Relaxed point defects in Cd2MgBeTe4 (I-4)

Each is one defect in a periodic cell, named by the atoms that it adds and removes. Nearby atoms may have rearranged, and its site needn't be the most stable one. Unless it was free, the lattice is the bulk crystal's, which may come from another functional.

One interstitial H atom (Be4Cd8HMg4Te16), relaxed in PBEsol with the lattice free:
33
Lattice="6.254 6.2236 0.007 6.2509 -6.2213 -0.0924 0.0897 18.5679 -12.329" pbc="T T T"
Mg 9.411 15.396 -12.368
Mg 3.38 15.103 -12.07
H 4.566 14.014 -10.933
Te 10.81 17.177 -10.774
Te 7.926 13.781 -10.679
Te 4.489 17.194 -10.604
Te 7.75 19.892 -10.527
Be 3.83 13.17 -10.081
Be 9.389 12.425 -9.29
Cd 6.203 9.328 -9.192
Cd 6.28 15.555 -9.138
Te 4.5 7.561 -7.795
Te 7.998 11.003 -7.834
Te 1.775 11.054 -7.836
Te 4.518 13.75 -7.815
Mg 6.282 6.099 -6.23
Cd 9.397 9.247 -6.164
Mg 6.259 12.357 -6.172
Cd 3.034 9.283 -6.128
Te 4.886 4.436 -4.491
Te 7.645 7.823 -4.513
Te 4.85 10.657 -4.493
Te 1.352 7.82 -4.444
Cd 3.147 6.138 -3.063
Cd 9.352 6.072 -3.078
Be 6.258 9.244 -3.082
Be 6.282 3.021 -3.047
Te 7.628 -1.778 -1.733
Te 11.134 1.614 -1.75
Te 4.754 1.673 -1.684
Te 7.813 4.249 -1.581
Cd 6.145 -0.105 -0.058
Cd 6.356 6.05 -0.042
